Relaxed crystal structures

Cu3GeTa3O11 (R-3c), relaxed in r2SCAN+U:
{"group": "R-3c", "cell": {"a": 6.208, "c": 36.032}, "sites": [["Ge", "6b", 0, 0, 0], ["Ta", "18e", 0.3637, 0, 0.25], ["Cu", "18d", 0.5, 0, 0], ["O", "36f", 0.2291, 0.2707, 0.0297], ["O", "18e", 0.7531, 0, 0.25], ["O", "12c", 0, 0, 0.0933]]}

Cu3Ta7O19 (P21/m), relaxed in r2SCAN+U:
{"group": "P2_1/m", "cell": {"a": 6.335, "b": 20.204, "c": 6.207, "beta": 120.86}, "sites": [["Ta", "2a", 0, 0, 0], ["Ta", "4f", 0.665, 0.1566, 0.6964], ["Ta", "4f", 0.0185, 0.1568, 0.3345], ["Ta", "4f", 0.3018, 0.1562, 0.9671], ["Cu", "2b", 0.5, 0, 0], ["Cu", "2c", 0, 0, 0.5], ["Cu", "2d", 0.5, 0, 0.5], ["O", "4f", 0.7258, 0.057, 0.7537], ["O", "4f", 0.0346, 0.0571, 0.2785], ["O", "4f", 0.2439, 0.0558, 0.9672], ["O", "4f", 0.6655, 0.1531, 0.0784], ["O", "4f", 0.4424, 0.1537, 0.3343], ["O", "4f", 0.9239, 0.1544, 0.5906], ["O", "2e", 0.6414, 0.25, 0.7151], ["O", "2e", 0.072, 0.25, 0.3625], ["O", "2e", 0.2927, 0.25, 0.9291], ["O", "4f", 0.0057, 0.163, 0.0053], ["O", "4f", 0.3336, 0.1389, 0.662]]}

PbCu2Ge2O7 (Cmcm), relaxed in r2SCAN+U:
{"group": "Cmcm", "cell": {"a": 6.842, "b": 7.728, "c": 13.216}, "sites": [["Pb", "4c", 0, 0.0931, 0.25], ["Cu", "8d", 0.25, 0.25, 0], ["Ge", "8f", 0, 0.4862, 0.6297], ["O", "4c", 0, 0.4013, 0.25], ["O", "8f", 0, 0.3356, 0.0459], ["O", "16h", 0.2189, 0.3715, 0.6258]]}

SrCu2Ge2O7 (Pnma), relaxed in r2SCAN+U:
{"group": "Pnma", "cell": {"a": 6.812, "b": 13.315, "c": 6.915}, "sites": [["Sr", "4c", 1.023, 0.25, 0.4411], ["Cu", "8d", 0.2037, 0.9939, 0.6888], ["Ge", "8d", 0.509, 0.1318, 0.5332], ["O", "4c", 0.3885, 0.25, 0.4981], ["O", "8d", 0.2045, 0.1395, 0.1306], ["O", "8d", 0.5594, 0.1176, 0.7781], ["O", "8d", 0.325, 0.0469, 0.4559]]}

Cu4Ge9O20 (I41/a), relaxed in r2SCAN+U:
{"group": "I4_1/a", "origin": 2, "cell": {"a": 14.44, "c": 7.456}, "sites": [["Cu", "16f", 0.0914, 0.0522, 0.1789], ["Ge", "4a", 0, 0.25, 0.125], ["Ge", "16f", 0.1324, 0.0387, 0.7259], ["Ge", "16f", 0.0951, 0.2073, 0.4908], ["O", "16f", 0.08, 0.2147, 0.7462], ["O", "16f", 0.0885, 0.1946, 0.2461], ["O", "16f", 0.1536, 0.0941, 0.5201], ["O", "16f", 0.2114, 0.263, 0.4861], ["O", "16f", 0.1775, 0.0696, 0.9407]]}

Li4Ge9O20 (I41/a), relaxed in r2SCAN+U:
{"group": "I4_1/a", "origin": 2, "cell": {"a": 14.144, "c": 7.367}, "sites": [["Li", "16f", 0.1049, 0.0477, 0.2136], ["Ge", "4a", 0, 0.25, 0.125], ["Ge", "16f", 0.1292, 0.0323, 0.7286], ["Ge", "16f", 0.0973, 0.2056, 0.4903], ["O", "16f", 0.0807, 0.2106, 0.7465], ["O", "16f", 0.0885, 0.19, 0.2461], ["O", "16f", 0.1534, 0.0871, 0.5179], ["O", "16f", 0.2182, 0.2572, 0.4914], ["O", "16f", 0.172, 0.0641, 0.9483]]}

PbCuGe2O6 (P21/c), relaxed in r2SCAN+U:
{"group": "P2_1/c", "cell": {"a": 10.634, "b": 9.313, "c": 5.34, "beta": 106.38}, "sites": [["Cu", "4e", 0.2756, 0.6639, 0.262], ["Pb", "4e", 0.2216, 0.0479, 0.2044], ["Ge", "4e", 0.9995, 0.3518, 0.082], ["Ge", "4e", 0.5443, 0.8502, 0.2204], ["O", "4e", 0.8353, 0.3162, 0.0939], ["O", "4e", 0.3739, 0.8539, 0.1248], ["O", "4e", 0.0732, 0.5171, 0.2225], ["O", "4e", 0.6275, 1.0035, 0.3506], ["O", "4e", 0.081, 0.251, 0.3936], ["O", "4e", 0.6047, 0.7144, 0.4625]]}

PbCuGe2O6 (Pbca), relaxed in r2SCAN+U:
{"group": "Pbca", "cell": {"a": 20.458, "b": 9.295, "c": 5.327}, "sites": [["Cu", "8c", 0.1388, 0.6632, 0.1037], ["Pb", "8c", 0.1106, 0.0493, 0.0727], ["Ge", "8c", 0.9992, 0.3518, 0.0812], ["Ge", "8c", 0.2692, 0.8521, 0.9718], ["O", "8c", 0.9175, 0.318, 0.189], ["O", "8c", 0.185, 0.8544, 0.9221], ["O", "8c", 0.0375, 0.5161, 0.1795], ["O", "8c", 0.3097, 0.0119, 0.9212], ["O", "8c", 0.0399, 0.2496, 0.345], ["O", "8c", 0.3018, 0.7269, 0.7473]]}
